Relaxed crystal structures

GdB6 (Pm-3m), relaxed in PBE:
{"group": "Pm-3m", "cell": {"a": 4.113}, "sites": [["Gd", "1a", 0, 0, 0], ["B", "6f", 0.1992, 0.5, 0.5]]}

GdCrAlB6 (Imm2), relaxed in PBE:
{"group": "Imm2", "cell": {"a": 3.124, "b": 6.651, "c": 8.263}, "sites": [["Gd", "2a", 0, 0, 0], ["Cr", "2b", 0.5, 0, 0.3503], ["Al", "2b", 0.5, 0, 0.6583], ["B", "4d", 0, 0.1463, 0.5002], ["B", "4d", 0, 0.2339, 0.3052], ["B", "4d", 0, 0.2445, 0.6982]]}

GdV2B6 (Immm), relaxed in PBE:
{"group": "Immm", "cell": {"a": 6.729, "b": 8.316, "c": 3.115}, "sites": [["Gd", "2a", 0, 0, 0], ["V", "4h", 0, 0.3438, 0.5], ["B", "4f", 0.1382, 0.5, 0], ["B", "8n", 0.2351, 0.3021, 0]]}

GdCrBeB6 (Imm2), relaxed in PBE:
{"group": "Imm2", "cell": {"a": 3.076, "b": 6.42, "c": 8.164}, "sites": [["Gd", "2a", 0, 0, 0], ["Cr", "2b", 0.5, 0, 0.3482], ["Be", "2b", 0.5, 0, 0.6561], ["B", "4d", 0, 0.1403, 0.5021], ["B", "4d", 0, 0.2419, 0.3032], ["B", "4d", 0, 0.2373, 0.6975]]}

GdTiVB6 (Pmma), relaxed in PBE:
{"group": "Pmma", "cell": {"a": 6.049, "b": 3.382, "c": 8.459}, "sites": [["Gd", "2e", 0.25, 0, 0.8634], ["V", "2e", 0.25, 0, 0.2318], ["Ti", "2c", 0, 0, 0.5], ["B", "4j", 0.0959, 0.5, 0.085], ["B", "4j", 0.0118, 0.5, 0.291], ["B", "2f", 0.25, 0.5, 0.4104], ["B", "2f", 0.25, 0.5, 0.6163]]}

GdTi2B6 (Pmma), relaxed in PBE:
{"group": "Pmma", "cell": {"a": 6.076, "b": 3.472, "c": 8.528}, "sites": [["Gd", "2e", 0.25, 0, 0.8625], ["Ti", "2e", 0.25, 0, 0.2304], ["Ti", "2c", 0, 0, 0.5], ["B", "4j", 0.094, 0.5, 0.0831], ["B", "4j", 0.0104, 0.5, 0.2926], ["B", "2f", 0.25, 0.5, 0.4116], ["B", "2f", 0.25, 0.5, 0.6158]]}

GdScVB6 (Pmma), relaxed in PBE:
{"group": "Pmma", "cell": {"a": 6.128, "b": 3.474, "c": 8.551}, "sites": [["Gd", "2e", 0.25, 0, 0.866], ["V", "2e", 0.25, 0, 0.2261], ["Sc", "2c", 0, 0, 0.5], ["B", "4j", 0.0955, 0.5, 0.0843], ["B", "4j", 0.0127, 0.5, 0.2873], ["B", "2f", 0.25, 0.5, 0.4061], ["B", "2f", 0.25, 0.5, 0.6184]]}
